Relaxed structures: C2/c GdNbO4(110) on P-3m1 CaZn2As2(10-11)

3 cells of GdNbO4(110) on 3 of CaZn2As2(10-11), with [1-14] along [1-10-1]; the film is strained by +3.7% and +0.2% in the plane and −1.3% along its normal. The learned potential PET-MAD placed the film on the substrate, for up to three pairs of terminations. DFT then relaxed up to 6 Å on each side of the interface, with the rest of the substrate held and the rest of the film rigid, and the same atoms of each slab alone.

The interface (42 As, 21 Ca, 24 Gd, 24 Nb, 96 O and 42 Zn atoms), relaxed in r2SCAN+rVV10:
249
Lattice="-6.2004 -7.8292 0 6.2004 -7.8292 0 0 0 53.76" pbc="T T F"
Zn -0.004 -13.222 7.006
Zn -2.071 -5.393 7.006
Zn 2.063 -5.393 7.006
As -2.072 -11.954 7.125
As 2.062 -11.954 7.125
As -0.005 -4.125 7.125
Ca -4.143 -9.839 7.447
Ca -0.009 -9.839 7.447
Ca 4.125 -9.839 7.447
As -0.009 -15.559 7.571
As -2.076 -7.73 7.571
As 2.058 -7.73 7.571
Zn -4.141 -6.597 8.475
Zn -0.007 -6.597 8.475
Zn 4.127 -6.597 8.475
Zn -2.067 -11.597 9.626
Zn 2.067 -11.597 9.626
Zn 0 -3.768 9.626
As -4.136 -10.344 10.355
As -0.003 -10.344 10.355
As 4.131 -10.344 10.355
Ca -2.071 -8.187 10.595
Ca 2.063 -8.187 10.595
Ca -0.004 -0.358 10.595
As -4.136 -6.041 10.878
As -0.003 -6.041 10.878
As 4.131 -6.041 10.878
Zn 0 -12.633 11.542
Zn -2.067 -4.803 11.542
Zn 2.067 -4.803 11.542
Zn -4.134 -9.928 12.835
Zn 0 -9.928 12.835
Zn 4.134 -9.928 12.835
As -2.067 -8.695 13.543
As 2.067 -8.695 13.543
As 0 -0.866 13.543
Ca -4.134 -6.547 13.78
Ca 0 -6.547 13.78
Ca 4.134 -6.547 13.78
As 0 -12.228 14.017
As -2.067 -4.399 14.017
As 2.067 -4.399 14.017
Zn -2.067 -10.996 14.725
Zn 2.067 -10.996 14.725
Zn 0 -3.167 14.725
Zn -2.067 -8.291 16.018
Zn 2.067 -8.291 16.018
Zn 0 -0.462 16.018
As -4.134 -7.059 16.727
As 0 -7.059 16.727
As 4.134 -7.059 16.727
Ca 0 -12.74 16.964
Ca -2.067 -4.91 16.964
Ca 2.067 -4.91 16.964
As -2.067 -10.591 17.201
As 2.067 -10.591 17.201
As 0 -2.762 17.201
Zn -4.134 -9.359 17.909
Zn 0 -9.359 17.909
Zn 4.134 -9.359 17.909
Zn -4.134 -6.654 19.202
Zn 0 -6.654 19.202
Zn 4.134 -6.654 19.202
As 0 -13.251 19.91
As -2.067 -5.422 19.91
As 2.067 -5.422 19.91
Ca -2.067 -11.103 20.147
Ca 2.067 -11.103 20.147
Ca 0 -3.274 20.147
As -4.134 -8.955 20.385
As 0 -8.955 20.385
As 4.134 -8.955 20.385
Zn 0 -15.551 21.093
Zn -2.067 -7.722 21.093
Zn 2.067 -7.722 21.093
Zn 0 -12.847 22.386
Zn -2.067 -5.017 22.386
Zn 2.067 -5.017 22.386
As -2.062 -11.674 23.039
As 2.062 -11.548 23.088
As -0.015 -3.782 23.097
Ca -4.117 -9.502 23.297
Ca -0.011 -9.436 23.337
Ca 4.116 -9.39 23.326
As -2.106 -7.325 23.534
As 0.036 -15.143 23.605
As 2.062 -7.303 23.575
Zn -0.007 -6.144 24.223
Zn -4.133 -5.997 24.214
Zn 4.125 -6.197 24.425
Zn -2.137 -11.3 25.404
Zn 1.988 -10.907 25.535
Zn 0.02 -3.087 25.456
As -0.238 -10.072 26.331
As 4.144 -9.705 26.335
As -4.063 -10.171 26.42
Ca -2.296 -7.875 26.403
Ca -5.911 -7.84 26.598
Zn -1.99 -4.245 26.554
As -0.157 -5.831 26.674
As -4.047 -5.494 26.705
As 4.181 -5.932 26.92
Zn 1.982 -4.759 27.075
Zn 0.018 -12.38 27.271
Ca 0.861 -8.275 28.195
O -3.285 -7.533 28.786
Gd -2.027 -11.021 29.106
O 2.279 -9.761 29.105
O 2.247 -4.556 29.092
O 0.34 -1.036 29.07
Gd 4.31 -8.395 29.18
Gd -1.876 -5.712 29.271
O 0.121 -11.842 29.425
O 0.14 -6.706 29.709
O -0.624 -14.424 29.809
O -0.536 -9.274 29.807
O -0.4 -4.069 29.988
Nb -4.393 -8.302 30.058
Nb 1.556 -10.98 30.282
O 2.809 -7.101 30.441
Nb 1.579 -5.663 30.374
O -3.361 -9.799 30.491
O -3.28 -4.442 30.505
O -2.115 -12.233 31.055
O 4.221 -9.587 31.065
O -2.101 -7.046 31.129
Nb -0.748 -13.496 31.349
Nb -0.706 -8.271 31.394
Nb -0.744 -3.1 31.509
O -4.803 -7.302 31.651
O 1.364 -9.895 31.831
O 1.406 -4.712 31.974
O 0.704 -12.47 32.098
O 0.681 -2.108 32.216
O 0.683 -7.318 32.262
Gd -3.324 -10.865 32.607
O -1.32 -9.587 32.559
Gd 2.866 -8.259 32.584
O 4.877 -6.977 32.562
Gd -3.369 -5.677 32.593
O -1.371 -4.427 32.65
Gd -5.892 -8.204 33.734
O -1.704 -12.171 33.788
Gd 0.303 -10.813 33.765
O 4.491 -9.579 33.763
O -1.728 -6.951 33.801
Gd 0.294 -5.609 33.822
O 2.513 -11.823 34.24
O -3.687 -9.213 34.24
O 2.513 -6.604 34.24
O 1.814 -9.172 34.524
O -4.387 -6.563 34.524
O 1.814 -3.953 34.524
Nb -2.303 -8.175 35.057
Nb 3.898 -5.566 35.057
Nb -2.303 -2.956 35.057
O -0.934 -9.421 35.308
O 5.267 -6.812 35.308
O -0.934 -4.202 35.308
O 0.249 -12.01 35.787
O 0.249 -6.791 35.787
O 0.249 -1.571 35.787
Nb 1.623 -13.253 36.038
Nb 1.623 -8.034 36.038
Nb 1.623 -2.815 36.038
O -2.502 -12.254 36.566
O 3.699 -9.644 36.566
O -2.502 -7.034 36.566
O -3.195 -9.603 36.859
O 3.006 -6.994 36.859
O -3.195 -4.384 36.859
Gd -0.983 -10.602 37.317
O 1.056 -9.295 37.283
Gd 5.217 -7.993 37.317
O -5.144 -6.685 37.283
Gd -0.983 -5.383 37.317
O 1.056 -4.075 37.283
O 0.597 -11.801 38.533
Gd 2.637 -10.496 38.499
Gd -3.563 -7.886 38.499
O 0.597 -6.581 38.533
Gd 2.637 -5.276 38.499
O 0.597 -1.362 38.533
O -1.349 -8.883 38.961
O 4.851 -6.273 38.961
O -1.349 -3.663 38.961
O -2.048 -11.451 39.245
O 4.152 -8.842 39.245
O -2.048 -6.232 39.245
Nb 0.036 -13.064 39.778
Nb 0.036 -7.845 39.778
Nb 0.036 -2.625 39.778
O 1.405 -9.091 40.029
O -4.795 -6.481 40.029
O 1.405 -3.871 40.029
O 2.588 -11.679 40.508
O -3.612 -9.07 40.508
O 2.588 -6.46 40.508
Nb -2.239 -10.313 40.759
Nb 3.962 -7.703 40.759
Nb -2.239 -5.094 40.759
O -0.163 -11.923 41.287
O -0.163 -6.703 41.287
O -0.163 -1.484 41.287
O -0.856 -14.492 41.58
O -0.856 -9.273 41.58
O -0.856 -4.053 41.58
O -2.825 -11.58 41.973
Gd 1.355 -10.266 42.029
O 3.375 -8.97 41.973
Gd -4.846 -7.657 42.029
O -2.825 -6.361 41.973
Gd 1.355 -5.047 42.029
Gd -1.186 -12.829 43.165
O 2.968 -11.455 43.23
O -3.232 -8.845 43.23
Gd -1.186 -7.61 43.165
O 2.968 -6.235 43.23
Gd -1.186 -2.39 43.165
O 0.954 -13.782 43.556
O 0.954 -8.563 43.556
O 0.954 -3.343 43.556
O 0.311 -11.22 44.035
O 0.31 -6 44.035
O 0.31 -0.781 44.035
Nb -3.883 -10.141 44.397
Nb 2.318 -7.531 44.397
Nb -3.883 -4.921 44.397
O -2.499 -11.431 44.602
O 3.701 -8.821 44.602
O -2.499 -6.211 44.602
O -1.211 -13.941 45.268
O -1.211 -8.722 45.268
O -1.211 -3.502 45.268
Nb -0.024 -15.388 45.601
Nb -0.024 -10.169 45.601
Nb -0.024 -4.949 45.601
O 2.267 -11.854 46.005
O -3.933 -9.244 46.005
O 2.267 -6.634 46.005
O 1.47 -9.319 46.305
O -4.731 -6.709 46.305
O 1.47 -4.099 46.305
Gd 3.563 -10.025 46.361
Gd -2.637 -7.415 46.361
Gd 3.563 -4.805 46.361
O -0.915 -11.183 46.847
O 5.285 -8.573 46.847
O -0.915 -5.964 46.847

The strained slab of C2/c GdNbO4(110) alone (24 Gd, 24 Nb and 96 O atoms), relaxed in r2SCAN+rVV10:
144
Lattice="-6.2004 -7.8292 0 6.2004 -7.8292 0 0 0 32" pbc="T T F"
O 2.486 -10.008 7.013
O -3.715 -7.399 7.013
O 2.485 -4.789 7.013
Gd -1.95 -11.161 7.455
Gd 4.251 -8.552 7.455
Gd -1.949 -5.942 7.455
O 0.158 -11.897 7.598
O 0.158 -6.678 7.598
O 0.158 -1.459 7.598
O -0.599 -14.555 7.87
O -0.6 -9.336 7.87
O -0.6 -4.117 7.87
Nb 1.637 -11.011 8.288
Nb -4.564 -8.401 8.288
Nb 1.637 -5.791 8.288
O -3.338 -9.818 8.594
O 2.863 -7.209 8.593
O -3.337 -4.599 8.593
O -2.063 -12.355 9.25
O 4.138 -9.745 9.25
O -2.062 -7.135 9.251
Nb -0.661 -13.633 9.458
Nb -0.661 -8.414 9.458
Nb -0.662 -3.195 9.458
O 1.318 -9.925 9.839
O -4.882 -7.316 9.839
O 1.318 -4.706 9.839
O 0.695 -12.579 10.292
O 0.695 -7.359 10.292
O 0.695 -2.14 10.292
Gd -3.362 -10.941 10.712
O -1.33 -9.677 10.651
Gd 2.838 -8.331 10.712
O 4.87 -7.067 10.651
Gd -3.362 -5.722 10.712
O -1.33 -4.457 10.651
O -1.731 -12.21 11.914
Gd 0.288 -10.891 11.856
O 4.469 -9.601 11.914
O -1.731 -6.991 11.914
Gd 0.288 -5.671 11.856
Gd 0.288 -0.452 11.856
O 2.499 -11.886 12.332
O -3.702 -9.276 12.332
O 2.499 -6.666 12.332
O 1.8 -9.235 12.616
O -4.401 -6.625 12.616
O 1.8 -4.015 12.616
Nb -2.317 -8.238 13.149
Nb 3.883 -5.628 13.149
Nb -2.317 -3.018 13.149
O -0.948 -9.484 13.4
O 5.253 -6.874 13.4
O -0.948 -4.264 13.4
O 0.235 -12.072 13.879
O 0.235 -6.853 13.879
O 0.235 -1.634 13.879
Nb 1.609 -13.316 14.13
Nb 1.609 -8.096 14.13
Nb 1.609 -2.877 14.13
O -2.516 -12.316 14.658
O 3.684 -9.706 14.658
O -2.516 -7.096 14.658
O -3.209 -9.666 14.951
O 2.991 -7.056 14.951
O -3.209 -4.446 14.951
Gd -0.998 -10.665 15.409
O 1.042 -9.357 15.375
Gd 5.203 -8.055 15.409
O -5.158 -6.747 15.375
Gd -0.998 -5.446 15.409
O 1.042 -4.138 15.375
O 0.583 -11.863 16.625
Gd 2.623 -10.558 16.591
Gd -3.577 -7.949 16.591
O 0.583 -6.644 16.625
Gd 2.623 -5.339 16.591
O 0.583 -1.424 16.625
O -1.363 -8.945 17.053
O 4.837 -6.336 17.053
O -1.363 -3.726 17.053
O -2.062 -11.514 17.337
O 4.138 -8.904 17.337
O -2.062 -6.294 17.337
Nb 0.022 -13.127 17.869
Nb 0.021 -7.907 17.869
Nb 0.021 -2.688 17.869
O 1.391 -9.153 18.121
O -4.81 -6.544 18.121
O 1.391 -3.934 18.121
O 2.574 -11.742 18.6
O -3.627 -9.132 18.6
O 2.574 -6.522 18.6
Nb -2.253 -10.376 18.851
Nb 3.947 -7.766 18.851
Nb -2.253 -5.156 18.851
O -0.177 -11.985 19.379
O -0.177 -6.766 19.379
O -0.177 -1.546 19.379
O -0.87 -14.555 19.672
O -0.87 -9.335 19.672
O -0.87 -4.116 19.672
O -2.839 -11.643 20.065
Gd 1.341 -10.329 20.121
O 3.361 -9.033 20.065
Gd -4.86 -7.719 20.121
O -2.839 -6.423 20.065
Gd 1.341 -5.109 20.121
Gd -1.2 -12.892 21.257
O 2.954 -11.517 21.322
O -3.246 -8.908 21.322
Gd -1.2 -7.672 21.257
O 2.954 -6.298 21.322
Gd -1.2 -2.453 21.257
O 0.94 -13.845 21.648
O 0.94 -8.626 21.648
O 0.94 -3.406 21.648
O 0.296 -11.282 22.128
O 0.296 -6.063 22.128
O 0.296 -0.843 22.128
Nb -3.897 -10.203 22.489
Nb 2.303 -7.594 22.489
Nb -3.897 -4.984 22.489
O -2.514 -11.493 22.694
O 3.687 -8.883 22.694
O -2.514 -6.274 22.694
O -1.225 -14.004 23.36
O -1.225 -8.784 23.36
O -1.225 -3.565 23.36
Nb -0.038 -15.451 23.693
Nb -0.038 -10.231 23.693
Nb -0.038 -5.012 23.693
O 2.253 -11.916 24.097
O -3.948 -9.306 24.097
O 2.253 -6.697 24.097
O 1.456 -9.381 24.397
O -4.745 -6.771 24.397
O 1.456 -4.162 24.397
Gd 3.549 -10.087 24.453
Gd -2.651 -7.478 24.453
Gd 3.549 -4.868 24.453
O -0.929 -11.246 24.939
O 5.271 -8.636 24.939
O -0.929 -6.026 24.939
